Relaxed point defects in C2H3ON2 (Cmcm)

Each is one defect in a periodic cell, named by the atoms that it adds and removes. Nearby atoms may have rearranged, and its site needn't be the most stable one. Unless it was free, the lattice is the bulk crystal's, which may come from another functional.

One interstitial O atom (C32H48N32O17, charge -2), loosely relaxed in r2SCAN+rVV10:
129
Lattice="7.4033 -6.9974 0 -7.4033 -6.9974 0 0 0 -10.5477" pbc="T T T"
O -0.057 -8.974 -10.13
O 3.735 -4.842 -10.073
O 0.026 -1.972 -10.13
O -3.688 -5.583 -10.021
C -0.154 -12.696 -9.795
C -3.714 -8.87 -9.818
C 0.196 -5.726 -9.788
C 3.671 -8.653 -9.723
H -1.67 -9.2 -9.547
H -5.471 -5.823 -9.483
H -1.896 -5.811 -9.493
H 1.65 -2.227 -9.546
H 1.623 -9.244 -9.402
H 2.223 -6.475 -9.391
H 5.219 -6.34 -9.43
H -1.664 -2.204 -9.421
N 2.576 -9.592 -9.308
N -2.612 -2.557 -9.309
N 0.991 -12.941 -9.093
N -4.821 -9.209 -9.102
N -2.604 -9.19 -9.101
O 3.653 -7.451 -9.128
N 1.258 -6.166 -9.065
N 6.176 -6.122 -9.077
N -0.962 -5.929 -9.087
C 2.917 -10.219 -8.079
C -2.925 -3.202 -8.084
H 2.498 -11.225 -8.014
H -2.479 -10.987 -8.02
H -2.48 -4.198 -8.032
H 2.486 -4.008 -8.019
C -2.922 -9.992 -7.938
H -6.171 -7.653 -7.905
H -1.25 -7.636 -7.905
C -6.663 -6.682 -7.88
C -0.74 -6.675 -7.876
C 2.914 -3.007 -7.938
H 1.217 -7.778 -7.751
H 6.163 -7.753 -7.782
C 0.817 -6.769 -7.831
C 6.583 -6.751 -7.845
N 2.594 -9.526 -6.806
N -2.609 -2.512 -6.808
N 1.067 -12.979 -6.655
N -4.817 -9.378 -6.669
N -2.606 -9.363 -6.669
N -1.065 -5.968 -6.653
N 1.144 -6.004 -6.635
N 6.261 -5.991 -6.647
H 1.658 -9.463 -6.399
H -1.673 -2.445 -6.401
H -1.654 -9.275 -6.285
H 2.1 -5.903 -6.267
H 5.305 -5.89 -6.276
H -5.382 -5.834 -6.303
H -2.019 -5.819 -6.303
H 1.635 -2.293 -6.287
C 3.693 -9.201 -6.101
C -0.038 -12.602 -5.967
C -3.713 -9.017 -5.967
C 0.042 -5.603 -5.961
O -0.005 -8.994 -5.67
O -3.702 -5.465 -5.663
O -0.015 -1.985 -5.668
O 3.706 -5.493 -5.645
O -0.027 -12.004 -4.862
O 3.693 -8.696 -4.937
O 0.034 -5 -4.858
O -3.716 -8.467 -4.84
C 3.706 -4.855 -4.565
C 0.07 -8.439 -4.548
C -3.698 -4.976 -4.509
C -0.088 -1.433 -4.545
H -1.64 -11.568 -4.277
H 1.648 -4.596 -4.261
H 1.657 -11.688 -4.191
H 2.136 -8.413 -4.247
H 5.247 -8.394 -4.249
H -5.477 -7.954 -4.224
H -1.94 -7.951 -4.228
H -1.646 -4.699 -4.198
N -2.592 -11.432 -3.908
N -6.442 -7.877 -3.887
N -0.976 -7.876 -3.892
N 2.6 -4.467 -3.886
N 1.202 -8.292 -3.815
N -4.803 -4.669 -3.783
N -2.589 -4.675 -3.787
N -1.221 -1.273 -3.818
H -2.492 -9.643 -2.821
H 2.48 -2.667 -2.82
C -2.913 -10.645 -2.732
C 2.919 -3.661 -2.722
C 0.977 -7.507 -2.603
C 6.41 -7.487 -2.608
C -6.839 -7.296 -2.62
C -0.578 -7.304 -2.62
H 1.54 -6.57 -2.647
H 5.854 -6.546 -2.65
H -6.52 -6.256 -2.558
H -0.89 -6.262 -2.556
C 2.929 -11.017 -2.527
H 2.495 -10.019 -2.467
C -2.911 -4.021 -2.531
H -2.477 -3.023 -2.479
N -2.576 -11.244 -1.473
N -0.995 -8.052 -1.466
N 2.606 -4.25 -1.453
N 0.971 -1.047 -1.462
N 1.245 -8.204 -1.36
N 6.14 -8.183 -1.364
N -4.801 -4.79 -1.346
N -2.579 -4.785 -1.347
H -1.637 -11.37 -1.085
H -5.493 -7.995 -1.052
H -1.93 -7.987 -1.052
H 1.672 -4.425 -1.067
H 2.34 -8.343 -0.969
H 5.081 -8.325 -0.984
H 1.689 -11.697 -0.891
H -1.662 -4.707 -0.899
C 0.085 -8.456 -0.715
C 3.722 -4.496 -0.704
C -0.106 -1.45 -0.713
O 3.673 -8.553 -0.591
C -3.689 -5.074 -0.608
O -0.157 -12.16 -0.377
O -3.72 -8.347 -0.405
O 0.208 -5.198 -0.376

One interstitial O atom (C32H48N32O17, charge +1, atomic moments summing to 0.7 μB), loosely relaxed in r2SCAN+rVV10:
129
Lattice="7.4033 -6.9974 0 -7.4033 -6.9974 0 0 0 -10.5477" pbc="T T T"
O -3.83 -5.386 -10.151
O 3.554 -5.401 -10.159
O 0.322 -8.935 -10.071
O 0.036 -2.049 -10.126
C -0.116 -12.595 -9.856
C -0.14 -5.441 -9.908
C -3.564 -9.07 -9.813
C 3.886 -9.118 -9.797
H -5.464 -5.891 -9.566
H -2.178 -5.824 -9.58
H 1.961 -5.555 -9.552
H -1.514 -9.407 -9.49
H 5.226 -5.844 -9.523
H -1.536 -2.575 -9.496
H 1.778 -2.339 -9.504
H 1.74 -9.195 -9.436
N 0.994 -12.963 -9.168
N 6.181 -5.964 -9.161
N -1.226 -5.812 -9.178
N 0.997 -5.65 -9.163
N -4.68 -9.382 -9.106
N -2.458 -9.416 -9.098
N -2.512 -2.651 -9.124
N 2.689 -9.131 -8.897
O 2.767 -7.839 -8.329
H 1.801 -7.518 -8.173
H 2.48 -11.105 -8.122
H -6.279 -7.673 -7.952
H 6.075 -7.683 -7.962
H -1.171 -7.542 -7.989
C -0.837 -6.498 -7.958
C 0.668 -6.292 -7.961
H -2.369 -11.109 -7.861
C -2.802 -10.108 -7.871
C -6.727 -6.679 -7.95
C 6.512 -6.685 -7.947
H 2.592 -4.086 -7.884
C 3.037 -3.091 -7.881
C 2.983 -10.193 -7.798
H -2.46 -4.238 -7.775
C -2.87 -3.23 -7.831
N 1.004 -12.958 -6.737
N -4.695 -9.383 -6.663
N -2.476 -9.395 -6.656
N 6.186 -6.006 -6.713
N -1.208 -5.888 -6.694
N 1.016 -5.781 -6.709
N -2.519 -2.435 -6.68
N 2.673 -9.734 -6.513
H -2.15 -5.958 -6.272
H -5.456 -5.943 -6.323
H 5.234 -5.93 -6.33
H 1.984 -5.68 -6.33
H -1.56 -2.36 -6.295
H 1.758 -2.333 -6.272
H 1.714 -9.514 -6.189
H -1.532 -9.356 -6.249
C -0.106 -12.641 -6.021
C 3.783 -9.185 -5.919
C -3.587 -9.065 -5.945
C -0.113 -5.581 -5.945
O -3.794 -5.648 -5.657
O 3.564 -5.495 -5.709
O 0.076 -2.017 -5.658
O 0.128 -8.949 -5.637
O -0.105 -12.099 -4.892
O -3.59 -8.557 -4.8
O 3.777 -8.586 -4.833
O -0.108 -5.167 -4.771
C -3.814 -5.039 -4.562
C 3.602 -4.932 -4.586
C 0.107 -8.41 -4.504
C 0.089 -1.456 -4.535
H 1.529 -11.779 -4.272
H -1.729 -11.743 -4.29
H -5.249 -8.173 -4.233
H -1.959 -8.234 -4.167
H 5.444 -8.149 -4.219
H 2.149 -8.041 -4.22
H -1.76 -4.719 -4.234
H 1.56 -4.6 -4.237
N -4.931 -4.713 -3.859
N -2.722 -4.569 -3.909
N 4.729 -4.644 -3.892
N 2.52 -4.503 -3.891
N -1.008 -8.156 -3.773
N -6.201 -8.1 -3.845
N 1.202 -7.974 -3.832
N -1.013 -1.098 -3.828
H 2.312 -9.901 -2.804
C -2.959 -10.898 -2.682
C 2.775 -10.884 -2.707
H -2.45 -9.934 -2.692
C -3.063 -3.86 -2.701
C 2.886 -3.797 -2.683
H -2.631 -2.858 -2.708
H 2.507 -2.777 -2.705
C -6.514 -7.416 -2.609
C -0.705 -7.424 -2.563
C 6.73 -7.38 -2.618
C 0.851 -7.283 -2.613
H -6.044 -6.434 -2.581
H 6.305 -6.375 -2.624
H 1.208 -6.254 -2.632
H -1.237 -6.471 -2.538
N -2.737 -4.557 -1.474
N 4.725 -4.619 -1.455
N 2.512 -4.456 -1.45
N 2.455 -11.473 -1.421
N 1.27 -7.938 -1.389
N 1.193 -1.16 -1.394
N -1.016 -1.081 -1.4
N -0.928 -8.161 -1.326
H 1.5 -11.611 -1.058
H -1.781 -4.642 -1.104
H 1.554 -4.505 -1.09
H -1.737 -11.694 -1.044
H -5.263 -8.226 -0.998
H 5.442 -8.149 -1.03
H 2.228 -7.988 -1.047
H -1.871 -8.285 -0.925
C 0.225 -8.394 -0.663
C -3.838 -4.867 -0.748
C 3.597 -4.87 -0.75
C 0.072 -1.481 -0.701
O -0.144 -4.98 -0.517
O -0.114 -12.011 -0.418
O 3.822 -8.622 -0.364
O -3.551 -8.543 -0.401

One interstitial O atom (C32H48N32O17, charge -1, atomic moments summing to 0.8 μB), loosely relaxed in r2SCAN+rVV10:
129
Lattice="7.4033 -6.9974 0 -7.4033 -6.9974 0 0 0 -10.5477" pbc="T T T"
O -0.005 -8.928 -10.098
O -3.701 -5.574 -10.098
O 3.765 -5.168 -10.113
O 0.043 -1.951 -10.129
C -0.031 -12.582 -9.827
C -3.693 -8.987 -9.821
C 0.056 -5.608 -9.8
C 3.695 -8.775 -9.7
H -1.636 -9.274 -9.519
H 2.08 -6.098 -9.476
H -5.376 -5.914 -9.515
H -2.02 -5.82 -9.498
H 5.306 -5.793 -9.51
H -1.651 -2.37 -9.466
H 1.657 -2.29 -9.532
H 1.586 -9.336 -9.391
N -2.61 -2.648 -9.255
N 2.557 -9.592 -9.164
N -4.802 -9.326 -9.115
N -2.583 -9.324 -9.114
N -6.333 -5.991 -9.141
N 1.144 -5.979 -9.075
N -1.072 -5.923 -9.108
N 6.26 -5.922 -9.134
O 3.487 -7.672 -8.902
H 2.526 -11.289 -7.985
C 2.93 -10.275 -7.961
H 2.491 -4.079 -7.961
C -2.91 -3.232 -7.992
H -2.465 -11.062 -7.942
C -2.911 -10.067 -7.915
H -6.249 -7.684 -7.91
H 1.205 -7.686 -7.869
H -1.263 -7.616 -7.887
H 6.087 -7.634 -7.937
C -6.676 -6.682 -7.919
C 0.778 -6.685 -7.87
C 6.564 -6.653 -7.923
C -0.785 -6.637 -7.883
H -2.452 -4.218 -7.91
C 2.926 -3.079 -7.921
N -2.599 -2.476 -6.764
N 1.063 -12.971 -6.699
N 2.6 -9.637 -6.696
N -4.806 -9.406 -6.678
N -2.592 -9.387 -6.676
N 6.252 -5.952 -6.694
N -1.103 -5.924 -6.662
N 1.109 -5.991 -6.641
H -1.657 -2.378 -6.373
H 1.651 -9.49 -6.34
H -1.644 -9.313 -6.281
H -5.39 -5.885 -6.314
H 2.066 -5.902 -6.273
H 5.301 -5.877 -6.305
H -2.054 -5.831 -6.279
H 1.644 -2.326 -6.295
C -0.04 -12.605 -5.999
C 3.701 -9.193 -6.043
C -3.703 -9.05 -5.973
C 0.01 -5.598 -5.958
O 0.003 -8.983 -5.663
O -3.717 -5.506 -5.661
O 3.69 -5.474 -5.662
O -0.001 -1.968 -5.682
O -0.029 -12.047 -4.876
O 3.688 -8.628 -4.915
O -3.706 -8.506 -4.844
O 0.013 -5.033 -4.836
C 3.697 -4.875 -4.561
C -0.038 -1.419 -4.556
C 0.043 -8.431 -4.538
C -3.709 -4.965 -4.53
H -1.645 -11.595 -4.276
H 5.296 -8.272 -4.251
H 1.648 -11.669 -4.217
H 2.108 -8.297 -4.237
H -5.401 -8.042 -4.242
H -1.994 -8.034 -4.227
H -1.648 -4.689 -4.227
H 1.64 -4.622 -4.236
N -2.595 -11.468 -3.899
N -6.357 -7.969 -3.875
N -1.038 -7.966 -3.861
N 2.593 -4.518 -3.858
N 1.168 -8.196 -3.816
N -4.811 -4.627 -3.815
N -2.597 -4.623 -3.834
N -1.164 -1.171 -3.84
C -2.912 -10.729 -2.696
H -2.487 -9.726 -2.737
C 2.924 -3.751 -2.674
H 2.472 -2.76 -2.721
C 2.928 -10.942 -2.579
H 2.497 -9.942 -2.552
C 0.895 -7.431 -2.608
C 6.519 -7.426 -2.622
C -6.723 -7.315 -2.637
C -0.669 -7.324 -2.617
H 1.402 -6.464 -2.647
H 6.01 -6.46 -2.637
H -6.35 -6.291 -2.617
H -1.046 -6.303 -2.582
C -2.912 -3.958 -2.585
H -2.464 -2.965 -2.543
N -2.563 -11.39 -1.463
N -1.034 -8.053 -1.424
N 1.193 -8.112 -1.365
N -4.804 -4.677 -1.378
N -2.587 -4.718 -1.396
N 2.622 -4.399 -1.422
N -1.164 -1.135 -1.389
N 1.059 -1.03 -1.44
H -1.615 -11.465 -1.077
H 1.659 -11.679 -0.96
H 5.264 -8.258 -0.992
H 2.183 -8.233 -0.971
H -1.981 -8.062 -1.025
H -5.394 -8.046 -1.049
H -1.658 -4.688 -0.961
H 1.683 -4.524 -1.025
C 0.06 -8.409 -0.69
C -3.698 -5.021 -0.672
C 3.744 -4.704 -0.717
C -0.026 -1.42 -0.711
O 3.698 -8.55 -0.472
O -0.011 -12.002 -0.391
O -3.691 -8.454 -0.406
O 0.072 -5.07 -0.383

One interstitial N atom (C32H48N33O16, charge -1), loosely relaxed in r2SCAN+rVV10:
129
Lattice="7.4033 -6.9974 0 -7.4033 -6.9974 0 0 0 -10.5477" pbc="T T T"
O -0.277 -9.306 -10.313
O 0.135 -2.039 -10.251
O -3.723 -5.42 -10.12
C 3.835 -8.529 -9.982
O 3.68 -5.204 -10.027
C -0.012 -12.645 -9.894
C -3.709 -8.991 -9.753
C -0.04 -5.576 -9.833
N 2.558 -8.486 -9.705
H 5.333 -5.893 -9.574
H -1.701 -2.312 -9.586
H -1.676 -9.354 -9.549
H -5.357 -5.879 -9.545
H -2.102 -5.861 -9.53
H 1.994 -5.864 -9.502
H 1.643 -2.325 -9.506
N 4.732 -9.295 -9.261
N 1.093 -12.952 -9.164
H 1.317 -9.952 -9.232
N -1.148 -5.982 -9.162
N 6.281 -5.947 -9.179
N -4.819 -9.359 -9.068
N -2.597 -9.32 -9.056
N 1.059 -5.833 -9.082
N 2.04 -9.415 -8.761
H -2.487 -11.139 -8.016
H 1.167 -7.615 -7.958
H -2.498 -3.95 -8.043
C -2.995 -2.976 -8.039
H 2.625 -11.218 -7.948
C 2.873 -10.159 -7.864
C -2.916 -10.143 -7.913
H -6.207 -7.621 -7.896
H 6.145 -7.603 -7.91
C -6.642 -6.622 -7.925
C -0.828 -6.595 -7.895
C 0.736 -6.611 -7.898
C 6.598 -6.613 -7.936
H 2.461 -4.112 -7.92
C 2.922 -3.125 -7.886
H -1.282 -7.584 -7.822
N 4.784 -9.245 -6.814
N -1.132 -12.862 -6.738
N 1.085 -12.884 -6.72
N 1.071 -5.95 -6.654
N -1.139 -5.793 -6.723
N -2.562 -9.562 -6.634
N -4.772 -9.453 -6.635
N 2.65 -9.72 -6.48
H -1.651 -2.208 -6.472
H -1.601 -9.4 -6.304
H 2.022 -5.888 -6.268
H -5.374 -5.82 -6.316
H -2.08 -5.762 -6.303
H 5.33 -5.845 -6.32
H 1.672 -2.318 -6.275
H 1.701 -9.452 -6.186
C -0.025 -12.516 -6.032
C -0.026 -5.518 -5.992
C -3.65 -9.155 -5.938
C 3.743 -9.148 -5.942
O 0.046 -1.904 -5.808
O 0.05 -8.857 -5.701
O -3.722 -5.554 -5.622
O 3.681 -5.571 -5.64
O -0.023 -11.951 -4.914
O -0.019 -4.956 -4.87
O -3.624 -8.606 -4.809
O 3.792 -8.615 -4.802
C 0.068 -1.368 -4.671
C 0.052 -8.313 -4.573
C -3.721 -4.959 -4.52
C 3.679 -5.004 -4.522
H -5.263 -8.2 -4.326
H -2.006 -8.054 -4.274
H 5.42 -8.116 -4.304
H -1.676 -11.698 -4.233
H 1.638 -11.623 -4.245
H 2.109 -8.186 -4.163
H -1.66 -4.652 -4.233
H 1.625 -4.687 -4.232
N 6.386 -7.933 -3.993
N -6.216 -8.11 -3.945
N -1.054 -7.871 -3.928
N 1.15 -8.054 -3.816
N 4.787 -4.663 -3.816
N -4.829 -4.606 -3.82
N -2.611 -4.573 -3.844
N 2.573 -4.625 -3.834
C -2.94 -10.857 -2.651
H -2.504 -9.861 -2.741
H 2.454 -9.846 -2.667
C -6.511 -7.386 -2.718
C 6.735 -7.407 -2.69
H -6.07 -6.389 -2.748
H 2.451 -2.869 -2.697
C 2.901 -10.839 -2.632
C -0.75 -7.315 -2.628
C 2.896 -3.863 -2.646
C -2.938 -3.843 -2.636
H -2.49 -2.849 -2.644
C 0.815 -7.451 -2.535
H 6.282 -6.425 -2.54
H -1.112 -6.29 -2.547
H 1.339 -6.503 -2.404
N -0.974 -1.29 -1.583
N -6.157 -8.067 -1.497
N -1.207 -8.118 -1.521
N 2.576 -11.496 -1.386
N -2.618 -11.447 -1.375
N 1.016 -8.326 -1.397
N -2.613 -4.538 -1.408
N 2.576 -4.503 -1.392
H -5.222 -8.088 -1.067
H -2.159 -8.12 -1.126
H -1.662 -11.58 -1.023
H 1.618 -11.635 -1.034
H 5.484 -8.141 -1.032
H -1.664 -4.603 -1.013
H 1.627 -4.56 -0.999
C -0.171 -8.639 -0.813
C 0.135 -1.513 -0.845
H 1.795 -8.266 -0.669
C -3.721 -4.865 -0.696
C 3.684 -4.772 -0.648
O -0.004 -12.165 -0.502
O 4.272 -7.827 -0.421
O -0.034 -5.056 -0.426
O -3.703 -8.428 -0.328

C in place of one H atom (C33H47N32O16, charge -2, atomic moments summing to 0.5 μB), loosely relaxed in r2SCAN+rVV10:
128
Lattice="7.4033 -6.9974 0 -7.4033 -6.9974 0 0 0 -10.5477" pbc="T T T"
O -0.03 -9.082 -10.185
O 3.728 -5.49 -10.151
O -3.658 -5.392 -10.101
O -0.036 -2.157 -10.137
C 0.018 -12.869 -9.971
C 0.031 -5.609 -9.869
C -3.704 -9.094 -9.837
C 3.665 -9.075 -9.779
H -1.651 -9.458 -9.561
H 5.377 -6.099 -9.58
H -5.348 -5.832 -9.567
H 1.618 -9.401 -9.493
H 2.079 -5.913 -9.541
H -2.042 -5.762 -9.534
H -1.687 -2.376 -9.477
H 1.636 -2.267 -9.476
N 6.335 -6.253 -9.255
N -6.259 -6.215 -9.295
N -2.608 -9.558 -9.193
N 1.121 -6.02 -9.179
N -1.088 -5.883 -9.155
N -4.812 -9.353 -9.1
N 2.558 -9.416 -9.079
N 4.77 -9.423 -9.075
C 6.726 -6.874 -7.974
H 2.439 -4.126 -7.975
H -0.834 -0.953 -8.005
C -2.94 -10.16 -7.924
H -1.271 -7.542 -7.864
C -0.794 -6.561 -7.905
C 0.772 -6.615 -7.906
C -6.604 -6.409 -7.891
H -2.54 -4.141 -7.863
C -2.963 -3.137 -7.854
C 2.902 -3.14 -7.919
H -2.506 -11.157 -7.831
H 2.377 -11.071 -7.767
C 2.882 -10.104 -7.84
H 1.181 -7.622 -7.824
H -5.931 -7.146 -7.436
N 0.751 -12.163 -7.158
N -2.595 -9.345 -6.773
N 6.187 -6.265 -6.801
N 1.119 -5.817 -6.755
N 2.578 -9.336 -6.651
N -1.1 -5.796 -6.714
N 2.593 -2.507 -6.663
C -0.414 -12.117 -6.551
N 4.788 -9.446 -6.633
H 5.186 -6.173 -6.63
H -1.7 -9.547 -6.307
H -2.048 -5.757 -6.254
H 2.065 -5.79 -6.329
H 1.635 -2.386 -6.299
H -1.653 -2.346 -6.28
H 1.634 -9.289 -6.24
C -3.694 -9.104 -6.002
C 0.024 -5.46 -6.036
C 3.691 -9.037 -5.946
O -0.856 -11.204 -5.795
O 0.06 -8.548 -5.755
O 3.592 -5.516 -5.717
O 0.006 -2.051 -5.724
O -3.531 -5.544 -5.581
O -3.672 -8.603 -4.858
O 0.06 -4.907 -4.912
H 1.327 -12.58 -4.835
O 3.713 -8.464 -4.83
H -1.727 -11.576 -4.564
C 0.04 -8.156 -4.58
C 3.676 -5.016 -4.572
C 0.012 -1.553 -4.574
C -3.588 -4.933 -4.483
H -5.352 -8.251 -4.278
H 5.372 -8.18 -4.281
H -2.021 -7.98 -4.261
H 2.087 -7.943 -4.192
H 1.655 -4.63 -4.218
H -1.552 -4.436 -4.227
C 1.347 -11.989 -3.908
N 4.838 -4.758 -3.921
N -1.088 -1.201 -3.866
N -1.085 -7.917 -3.848
N 1.132 -7.842 -3.829
N -4.712 -4.635 -3.763
N 2.605 -4.645 -3.815
N -2.48 -4.463 -3.797
N 1.126 -1.31 -3.837
C -2.823 -11.003 -2.709
H -2.3 -10.045 -2.737
H 2.538 -9.828 -2.734
H -6.169 -6.539 -2.688
H 6.282 -6.488 -2.651
C 3.018 -3.877 -2.662
H 2.651 -2.854 -2.727
C 3.019 -10.799 -2.617
C -6.587 -7.572 -2.626
C 6.665 -7.51 -2.641
C -0.788 -7.284 -2.587
C 0.78 -7.267 -2.559
C -2.837 -3.771 -2.593
H -2.414 -2.771 -2.565
H -1.242 -6.292 -2.534
H 1.204 -6.268 -2.454
N 4.875 -4.713 -1.472
N 2.658 -11.4 -1.351
N -1.12 -8.061 -1.41
N 1.092 -8.071 -1.392
N -2.532 -4.479 -1.357
N 2.676 -4.462 -1.386
N 1.109 -1.305 -1.413
N -1.103 -1.213 -1.423
H 1.696 -11.702 -1.152
H -1.567 -11.883 -1.121
H -5.358 -8.315 -0.988
H -2.073 -8.168 -1.035
H 2.039 -8.189 -1.005
H 5.357 -8.221 -1.016
H -1.584 -4.59 -0.976
H 1.721 -4.568 -1.023
C -0.02 -8.462 -0.728
C 3.765 -4.94 -0.731
C -3.652 -4.815 -0.67
C -0.011 -1.605 -0.716
O -0.002 -12.319 -0.552
O 0.06 -5.074 -0.456
O -3.693 -8.526 -0.409
O 3.677 -8.525 -0.361

C in place of one O atom (C33H48N32O15, charge +2), loosely relaxed in r2SCAN+rVV10:
128
Lattice="7.4033 -6.9974 0 -7.4033 -6.9974 0 0 0 -10.5477" pbc="T T T"
O -0.006 -8.896 -10.165
O -0.005 -1.968 -10.21
O -3.687 -5.551 -10.06
O 3.7 -5.553 -10.062
C -3.755 -8.963 -9.91
C 3.745 -8.964 -9.911
C 0.003 -12.6 -9.82
C 0.008 -5.629 -9.779
H -1.718 -9.373 -9.614
H 1.707 -9.373 -9.616
H -1.592 -2.156 -9.587
H 1.581 -2.15 -9.586
H -5.327 -5.871 -9.475
H -2.052 -5.922 -9.472
H 2.066 -5.926 -9.472
H 5.334 -5.87 -9.475
N -2.674 -9.446 -9.25
N 2.662 -9.44 -9.247
N -4.875 -9.181 -9.167
N 4.864 -9.191 -9.17
N -1.105 -12.926 -9.097
N 1.112 -12.923 -9.098
N -1.103 -5.967 -9.075
N 1.117 -5.968 -9.073
H -2.698 -11.168 -8.067
H 2.687 -11.173 -8.079
H 2.274 -3.953 -8.054
C -3.043 -10.136 -8.046
C 3.031 -10.14 -8.049
H -2.285 -3.956 -8.048
C -2.816 -3.002 -8.004
C 2.804 -2.998 -8.005
H -1.229 -7.71 -7.929
H 1.24 -7.71 -7.929
C -0.778 -6.716 -7.886
C 0.789 -6.717 -7.886
C -6.616 -6.446 -7.81
C 6.624 -6.444 -7.809
H -6.144 -7.408 -7.606
H 6.146 -7.401 -7.597
N -2.641 -9.471 -6.82
N 2.629 -9.49 -6.816
N -1.107 -12.488 -6.705
N 1.118 -12.503 -6.697
N -4.84 -9.353 -6.72
N 4.824 -9.35 -6.721
N -1.1 -6.065 -6.631
N 1.112 -6.065 -6.63
H -1.715 -9.563 -6.44
H 1.697 -9.561 -6.447
H -2.054 -5.886 -6.304
H 2.065 -5.885 -6.303
H -5.313 -5.423 -6.286
H 5.327 -5.409 -6.288
H -1.641 -2.263 -6.299
H 1.624 -2.266 -6.299
C 0.008 -12.012 -6.178
C -3.704 -9.125 -6.04
C 3.687 -9.131 -6.038
C 0.005 -5.676 -5.944
O -3.791 -5.384 -5.658
O 3.803 -5.38 -5.657
O -0.009 -1.843 -5.728
O -0.012 -9.862 -5.4
C 0.015 -11.138 -4.993
O -3.6 -8.676 -4.868
O 3.585 -8.679 -4.867
O 0.006 -5.094 -4.832
C -0.006 -1.269 -4.613
C -3.709 -4.903 -4.501
C 3.724 -4.896 -4.5
C -0.008 -8.917 -4.358
H -2.114 -8.585 -4.289
H 2.099 -8.596 -4.29
H -1.636 -4.673 -4.257
H 1.65 -4.668 -4.257
H -5.352 -8.097 -4.234
H 5.34 -8.083 -4.235
H -1.639 -11.681 -3.992
H 1.653 -11.664 -4.003
N -1.129 -8.459 -3.88
N 1.116 -8.47 -3.877
N -6.304 -7.898 -3.918
N 6.293 -7.872 -3.927
N -2.576 -4.593 -3.839
N 2.59 -4.589 -3.84
N -4.776 -4.597 -3.707
N 4.79 -4.58 -3.711
H 1.257 -6.57 -2.953
H -1.259 -6.562 -2.948
C -0.792 -7.528 -2.755
C 0.784 -7.532 -2.756
C -6.624 -7.276 -2.647
C 6.616 -7.273 -2.646
H -6.178 -6.284 -2.578
H 6.173 -6.281 -2.559
C -2.833 -3.969 -2.551
C -3.002 -10.856 -2.512
C 3.013 -10.861 -2.513
H -2.635 -9.831 -2.532
H 2.645 -9.837 -2.541
C 2.844 -3.967 -2.549
H -2.32 -3.007 -2.487
H 2.331 -3.005 -2.484
N -1.116 -8.078 -1.481
N 1.106 -8.08 -1.481
N -1.115 -1.069 -1.487
N 1.104 -1.054 -1.476
N -2.547 -4.796 -1.394
N 2.557 -4.795 -1.395
N -4.745 -4.505 -1.282
N 4.755 -4.506 -1.283
H -5.349 -8.09 -1.075
H -2.075 -8.115 -1.092
H 2.066 -8.121 -1.092
H 5.341 -8.098 -1.081
H -1.597 -4.851 -0.987
H 1.607 -4.853 -0.988
H -1.688 -11.602 -0.931
H 1.699 -11.605 -0.933
C -0.005 -8.401 -0.759
C -0.006 -1.413 -0.784
C -3.66 -5.002 -0.637
C 3.67 -5.005 -0.639
O -3.722 -8.42 -0.491
O 3.71 -8.422 -0.491
O 0.004 -12.104 -0.415
O 0.005 -5.1 -0.366
